Relaxed structures from a DFT study of AlH2I adsorbed on Al-terminated RuAl(100)

They can include metastable forms and reference structures, such as a clean host or a free molecule. Learned potentials proposed many of the starting structures, and made any amorphous part.

A slab (Al49H2IRu36), relaxed in rev-vdW-DF2 with the first 48 atoms held:
88
Lattice="10.7907 0 0 -4.1503 9.9606 0 0 0 25" pbc="T T F"
Al 0 0 6
Al 4.15 0.83 6
Al 8.3 1.66 6
Al 1.66 2.49 6
Al 5.81 3.32 6
Al -0.83 4.15 6
Al 3.32 4.98 6
Al 7.471 5.81 6
Al 0.83 6.64 6
Al 4.98 7.471 6
Al -1.66 8.3 6
Al 2.49 9.131 6
Ru 2.075 0.415 7.496
Ru 6.225 1.245 7.496
Ru -0.415 2.075 7.496
Ru 3.735 2.905 7.496
Ru 7.886 3.735 7.496
Ru 1.245 4.565 7.496
Ru 5.395 5.395 7.496
Ru -1.245 6.225 7.496
Ru 2.905 7.056 7.496
Ru 7.055 7.886 7.496
Ru 0.415 8.716 7.496
Ru 4.565 9.546 7.496
Al 0 0 8.993
Al 4.15 0.83 8.993
Al 8.3 1.66 8.993
Al 1.66 2.49 8.993
Al 5.81 3.32 8.993
Al -0.83 4.15 8.993
Al 3.32 4.98 8.993
Al 7.471 5.81 8.993
Al 0.83 6.64 8.993
Al 4.98 7.471 8.993
Al -1.66 8.3 8.993
Al 2.49 9.131 8.993
Ru 2.075 0.415 10.489
Ru 6.225 1.245 10.489
Ru -0.415 2.075 10.489
Ru 3.735 2.905 10.489
Ru 7.886 3.735 10.489
Ru 1.245 4.565 10.489
Ru 5.395 5.395 10.489
Ru -1.245 6.225 10.489
Ru 2.905 7.056 10.489
Ru 7.055 7.886 10.489
Ru 0.415 8.716 10.489
Ru 4.565 9.546 10.489
Al 4.152 0.825 11.963
Al 8.298 1.665 11.961
Al 1.66 2.492 11.952
Al 5.815 3.321 11.963
Al -0.844 4.177 11.986
Al 3.32 4.981 11.953
Al 7.497 5.816 12.005
Al 0.8 6.644 11.988
Al 4.995 7.474 11.962
Al -1.654 8.274 12.005
Al 2.484 9.13 11.963
Al 6.642 9.944 11.961
Ru 2.072 0.435 13.506
Ru 6.228 1.244 13.507
Ru -0.413 2.057 13.498
Ru 3.734 2.906 13.512
Ru 7.884 3.746 13.529
Ru 1.242 4.568 13.485
Ru 5.378 5.391 13.511
Ru 2.922 7.061 13.502
Ru 7.075 7.871 13.532
Ru 0.405 8.711 13.533
Ru 4.559 9.55 13.52
Ru -1.254 6.234 13.862
Al 4.158 0.836 14.781
Al 8.294 1.669 14.782
Al 1.66 2.508 14.774
Al 5.808 3.31 14.782
Al -0.794 4.041 14.809
Al 3.305 4.973 14.775
Al 0.947 6.646 14.823
Al 4.997 7.481 14.776
Al 2.48 9.133 14.784
Al 6.637 9.94 14.774
Al 7.305 5.767 14.922
Al -1.688 8.477 14.918
Al -1.485 6.403 16.39
H 7.683 5.916 16.703
H -1.696 8.09 16.685
I 0.139 5.517 18.159

A slab (Al49H2IRu36), relaxed in rev-vdW-DF2 with the first 48 atoms held:
88
Lattice="10.7907 0 0 -4.1503 9.9606 0 0 0 25" pbc="T T F"
Al 0 0 6
Al 4.15 0.83 6
Al 8.3 1.66 6
Al 1.66 2.49 6
Al 5.81 3.32 6
Al -0.83 4.15 6
Al 3.32 4.98 6
Al 7.471 5.81 6
Al 0.83 6.64 6
Al 4.98 7.471 6
Al -1.66 8.3 6
Al 2.49 9.131 6
Ru 2.075 0.415 7.496
Ru 6.225 1.245 7.496
Ru -0.415 2.075 7.496
Ru 3.735 2.905 7.496
Ru 7.886 3.735 7.496
Ru 1.245 4.565 7.496
Ru 5.395 5.395 7.496
Ru -1.245 6.225 7.496
Ru 2.905 7.056 7.496
Ru 7.055 7.886 7.496
Ru 0.415 8.716 7.496
Ru 4.565 9.546 7.496
Al 0 0 8.993
Al 4.15 0.83 8.993
Al 8.3 1.66 8.993
Al 1.66 2.49 8.993
Al 5.81 3.32 8.993
Al -0.83 4.15 8.993
Al 3.32 4.98 8.993
Al 7.471 5.81 8.993
Al 0.83 6.64 8.993
Al 4.98 7.471 8.993
Al -1.66 8.3 8.993
Al 2.49 9.131 8.993
Ru 2.075 0.415 10.489
Ru 6.225 1.245 10.489
Ru -0.415 2.075 10.489
Ru 3.735 2.905 10.489
Ru 7.886 3.735 10.489
Ru 1.245 4.565 10.489
Ru 5.395 5.395 10.489
Ru -1.245 6.225 10.489
Ru 2.905 7.056 10.489
Ru 7.055 7.886 10.489
Ru 0.415 8.716 10.489
Ru 4.565 9.546 10.489
Al 0.026 0.005 12.005
Al 4.12 0.833 11.987
Al 8.315 1.664 11.962
Al 1.666 2.464 12.005
Al 5.804 3.32 11.962
Al -0.829 4.135 11.961
Al 3.322 4.975 11.963
Al 7.468 5.816 11.962
Al 0.83 6.641 11.952
Al 4.985 7.471 11.963
Al -1.674 8.327 11.986
Al 2.49 9.131 11.953
Ru 6.242 1.25 13.501
Ru -0.395 2.062 13.532
Ru 3.725 2.901 13.531
Ru 7.879 3.739 13.52
Ru 1.242 4.585 13.508
Ru 5.397 5.394 13.508
Ru -1.244 6.207 13.5
Ru 2.903 7.057 13.512
Ru 7.055 7.896 13.53
Ru 0.412 8.718 13.485
Ru 4.547 9.541 13.509
Ru 2.066 0.422 13.861
Al 4.266 0.837 14.817
Al 8.318 1.671 14.775
Al 5.8 3.322 14.783
Al -0.833 4.13 14.774
Al 3.329 4.986 14.781
Al 7.464 5.82 14.783
Al 0.83 6.658 14.775
Al 4.978 7.46 14.782
Al -1.623 8.191 14.813
Al 2.475 9.123 14.775
Al 1.634 2.664 14.919
Al 6.472 9.917 14.921
Al 1.828 0.585 16.391
H 0.2 0.109 16.697
H 1.631 2.271 16.691
I -0.764 9.563 18.166

A slab (Al49H2IRu36), relaxed in rev-vdW-DF2 with the first 48 atoms held:
88
Lattice="10.7907 0 0 -4.1503 9.9606 0 0 0 25" pbc="T T F"
Al 0 0 6
Al 4.15 0.83 6
Al 8.3 1.66 6
Al 1.66 2.49 6
Al 5.81 3.32 6
Al -0.83 4.15 6
Al 3.32 4.98 6
Al 7.471 5.81 6
Al 0.83 6.64 6
Al 4.98 7.471 6
Al -1.66 8.3 6
Al 2.49 9.131 6
Ru 2.075 0.415 7.496
Ru 6.225 1.245 7.496
Ru -0.415 2.075 7.496
Ru 3.735 2.905 7.496
Ru 7.886 3.735 7.496
Ru 1.245 4.565 7.496
Ru 5.395 5.395 7.496
Ru -1.245 6.225 7.496
Ru 2.905 7.056 7.496
Ru 7.055 7.886 7.496
Ru 0.415 8.716 7.496
Ru 4.565 9.546 7.496
Al 0 0 8.993
Al 4.15 0.83 8.993
Al 8.3 1.66 8.993
Al 1.66 2.49 8.993
Al 5.81 3.32 8.993
Al -0.83 4.15 8.993
Al 3.32 4.98 8.993
Al 7.471 5.81 8.993
Al 0.83 6.64 8.993
Al 4.98 7.471 8.993
Al -1.66 8.3 8.993
Al 2.49 9.131 8.993
Ru 2.075 0.415 10.489
Ru 6.225 1.245 10.489
Ru -0.415 2.075 10.489
Ru 3.735 2.905 10.489
Ru 7.886 3.735 10.489
Ru 1.245 4.565 10.489
Ru 5.395 5.395 10.489
Ru -1.245 6.225 10.489
Ru 2.905 7.056 10.489
Ru 7.055 7.886 10.489
Ru 0.415 8.716 10.489
Ru 4.565 9.546 10.489
Al -0.002 0.009 11.96
Al 4.159 0.833 11.964
Al 8.291 1.685 12.005
Al 1.65 2.485 11.959
Al 5.836 3.322 12.006
Al -0.859 4.14 11.985
Al 3.333 4.984 11.96
Al 7.472 5.78 11.988
Al 0.834 6.642 11.955
Al 4.98 7.461 11.962
Al -1.662 8.305 11.955
Al 2.491 9.14 11.965
Ru 2.077 0.413 13.52
Ru 6.237 1.26 13.537
Ru -0.43 2.076 13.523
Ru 3.713 2.901 13.506
Ru 1.26 4.571 13.495
Ru 5.406 5.384 13.529
Ru -1.245 6.228 13.489
Ru 2.902 7.057 13.523
Ru 7.056 7.899 13.501
Ru 0.413 8.712 13.499
Ru 4.57 9.528 13.512
Ru 7.876 3.725 13.859
Al 0.008 0.006 14.782
Al 4.161 0.821 14.774
Al 1.644 2.486 14.777
Al -0.723 4.188 14.805
Al 3.326 4.989 14.78
Al 7.47 5.927 14.827
Al 0.818 6.645 14.779
Al 4.982 7.455 14.779
Al -1.65 8.294 14.78
Al 2.477 9.139 14.777
Al 8.341 1.495 14.922
Al 5.632 3.288 14.917
Al 7.703 3.499 16.389
H 8.197 1.882 16.71
H 6.018 3.282 16.681
I 8.519 5.175 18.146

A slab (Al49H2IRu36), relaxed in rev-vdW-DF2 with the first 48 atoms held:
88
Lattice="10.7907 0 0 -4.1503 9.9606 0 0 0 25" pbc="T T F"
Al 0 0 6
Al 4.15 0.83 6
Al 8.3 1.66 6
Al 1.66 2.49 6
Al 5.81 3.32 6
Al -0.83 4.15 6
Al 3.32 4.98 6
Al 7.471 5.81 6
Al 0.83 6.64 6
Al 4.98 7.471 6
Al -1.66 8.3 6
Al 2.49 9.131 6
Ru 2.075 0.415 7.496
Ru 6.225 1.245 7.496
Ru -0.415 2.075 7.496
Ru 3.735 2.905 7.496
Ru 7.886 3.735 7.496
Ru 1.245 4.565 7.496
Ru 5.395 5.395 7.496
Ru -1.245 6.225 7.496
Ru 2.905 7.056 7.496
Ru 7.055 7.886 7.496
Ru 0.415 8.716 7.496
Ru 4.565 9.546 7.496
Al 0 0 8.993
Al 4.15 0.83 8.993
Al 8.3 1.66 8.993
Al 1.66 2.49 8.993
Al 5.81 3.32 8.993
Al -0.83 4.15 8.993
Al 3.32 4.98 8.993
Al 7.471 5.81 8.993
Al 0.83 6.64 8.993
Al 4.98 7.471 8.993
Al -1.66 8.3 8.993
Al 2.49 9.131 8.993
Ru 2.075 0.415 10.489
Ru 6.225 1.245 10.489
Ru -0.415 2.075 10.489
Ru 3.735 2.905 10.489
Ru 7.886 3.735 10.489
Ru 1.245 4.565 10.489
Ru 5.395 5.395 10.489
Ru -1.245 6.225 10.489
Ru 2.905 7.056 10.489
Ru 7.055 7.886 10.489
Ru 0.415 8.716 10.489
Ru 4.565 9.546 10.489
Al -0.002 0.013 11.961
Al 4.154 0.831 11.966
Al 8.295 1.687 12
Al 1.659 2.487 11.969
Al 5.84 3.323 12.001
Al -0.857 4.141 12.003
Al 3.315 4.982 11.963
Al 7.477 5.779 12.003
Al 0.832 6.639 11.962
Al 4.977 7.465 11.963
Al -1.656 8.295 11.962
Al 2.488 9.136 11.965
Ru 2.079 0.404 13.524
Ru 6.229 1.255 13.523
Ru -0.42 2.083 13.521
Ru 3.737 2.906 13.514
Ru 1.246 4.567 13.522
Ru 5.395 5.381 13.504
Ru -1.242 6.207 13.506
Ru 2.9 7.059 13.524
Ru 7.055 7.898 13.493
Ru 0.414 8.71 13.509
Ru 4.566 9.544 13.507
Ru 7.887 3.72 13.713
Al 10.783 0.015 14.779
Al 4.163 0.826 14.777
Al 1.657 2.481 14.773
Al 3.33 4.984 14.782
Al 0.815 6.64 14.79
Al 4.986 7.459 14.773
Al -1.656 8.273 14.781
Al 2.487 9.147 14.781
Al 8.318 1.581 14.91
Al 5.728 3.296 14.945
Al -0.747 4.158 14.945
Al 7.447 5.916 14.897
Al 7.844 3.937 16.485
H 6.073 3.452 16.633
H -1.13 4.169 16.633
I 8.325 1.537 17.724
